Relaxed structures: MgPdGa

Films of MgPdGa with (010) faces were cut to different thicknesses. Each has the bulk's composition, and bare surfaces. Indices refer to the conventional cell of the ordered crystal (Pnma). The in-plane lattice was held at the bulk's, and all atoms relaxed.

The (010) surface of MgPdGa (Pnma), 4.2 Å film, relaxed in r2SCAN:
12
Lattice="8.0801 0 0 0 5.8499 0 0 0 15.0853" pbc="T T F"
Ga 7.974 2.228 6.403
Mg 3.126 2.531 6.412
Ga 4.147 5.153 6.403
Mg 0.914 5.456 6.412
Pd 5.599 1.357 6.783
Pd 6.522 4.282 6.783
Pd 1.559 1.568 8.302
Pd 2.481 4.493 8.302
Mg 7.166 0.394 8.673
Ga 3.933 0.697 8.683
Mg 4.954 3.319 8.673
Ga 0.107 3.622 8.683

The (010) surface of MgPdGa (Pnma), 4.2 Å film, relaxed in PBEsol:
12
Lattice="8.0514 0 0 0 5.7975 0 0 0 15.0853" pbc="T T F"
Ga 7.941 2.231 6.381
Mg 3.154 2.498 6.372
Ga 4.136 5.13 6.381
Mg 0.872 5.397 6.372
Pd 5.601 1.351 6.831
Pd 6.476 4.25 6.831
Pd 1.575 1.548 8.255
Pd 2.45 4.447 8.255
Mg 7.179 0.401 8.713
Ga 3.915 0.668 8.705
Mg 4.898 3.299 8.713
Ga 0.111 3.567 8.705

The (010) surface of MgPdGa (Pnma), 6.3 Å film, relaxed in r2SCAN:
18
Lattice="8.0801 0 0 0 5.8499 0 0 0 17.1706" pbc="T T F"
Ga 7.906 2.137 6.457
Mg 2.902 2.537 6.545
Ga 4.214 5.061 6.457
Mg 1.138 5.462 6.545
Pd 5.463 1.389 6.621
Pd 6.657 4.314 6.621
Mg 6.883 0.348 8.585
Ga 3.894 0.814 8.585
Pd 1.398 1.518 8.585
Mg 5.237 3.273 8.585
Ga 0.146 3.739 8.585
Pd 2.642 4.443 8.585
Pd 5.463 1.389 10.55
Pd 6.657 4.314 10.55
Mg 2.902 2.537 10.626
Mg 1.138 5.462 10.626
Ga 7.906 2.137 10.714
Ga 4.214 5.061 10.714

The (010) surface of MgPdGa (Pnma), 6.3 Å film, relaxed in PBEsol:
18
Lattice="8.0514 0 0 0 5.7975 0 0 0 17.1706" pbc="T T F"
Ga 7.876 2.118 6.445
Ga 4.201 5.017 6.445
Mg 2.887 2.494 6.527
Mg 1.139 5.393 6.527
Pd 5.447 1.392 6.618
Pd 6.631 4.291 6.618
Mg 6.867 0.364 8.585
Ga 3.891 0.801 8.585
Pd 1.401 1.499 8.585
Mg 5.21 3.263 8.585
Ga 0.135 3.7 8.585
Pd 2.625 4.397 8.585
Pd 5.447 1.392 10.552
Mg 2.887 2.494 10.643
Pd 6.631 4.291 10.552
Mg 1.139 5.393 10.643
Ga 7.876 2.118 10.726
Ga 4.201 5.017 10.726

The (010) surface of MgPdGa (Pnma), 8.3 Å film, relaxed in r2SCAN:
24
Lattice="8.0801 0 0 0 5.8499 0 0 0 19.2559" pbc="T T F"
Ga 7.891 2.21 6.394
Ga 4.229 5.135 6.394
Mg 2.918 2.556 6.51
Mg 1.122 5.481 6.51
Pd 5.47 1.436 6.622
Pd 6.65 4.361 6.622
Pd 1.385 1.535 8.542
Pd 2.655 4.46 8.542
Mg 6.859 0.372 8.602
Ga 3.879 0.851 8.606
Mg 5.262 3.297 8.602
Ga 0.161 3.776 8.606
Ga 7.919 2.074 10.65
Ga 4.201 4.999 10.65
Pd 5.425 1.39 10.714
Mg 2.818 2.553 10.654
Pd 6.695 4.315 10.714
Mg 1.222 5.478 10.654
Pd 1.43 1.489 12.634
Pd 2.61 4.414 12.634
Mg 6.958 0.369 12.746
Mg 5.162 3.294 12.746
Ga 3.851 0.714 12.861
Ga 0.189 3.639 12.861

The (010) surface of MgPdGa (Pnma), 8.3 Å film, relaxed in PBEsol:
24
Lattice="8.0514 0 0 0 5.7975 0 0 0 19.2559" pbc="T T F"
Ga 7.863 2.185 6.392
Ga 4.214 5.084 6.392
Mg 2.909 2.511 6.495
Mg 1.117 5.41 6.495
Pd 5.456 1.432 6.623
Pd 6.621 4.33 6.623
Pd 1.387 1.511 8.535
Pd 2.639 4.409 8.535
Mg 6.833 0.38 8.609
Ga 3.876 0.839 8.605
Mg 5.244 3.279 8.609
Ga 0.15 3.737 8.605
Mg 2.807 2.519 10.647
Mg 1.218 5.417 10.647
Pd 5.413 1.388 10.721
Ga 7.901 2.06 10.651
Pd 6.665 4.287 10.721
Ga 4.176 4.959 10.651
Pd 1.43 1.467 12.633
Pd 2.595 4.366 12.633
Mg 6.934 0.387 12.761
Mg 5.143 3.286 12.761
Ga 3.837 0.714 12.863
Ga 0.188 3.612 12.863
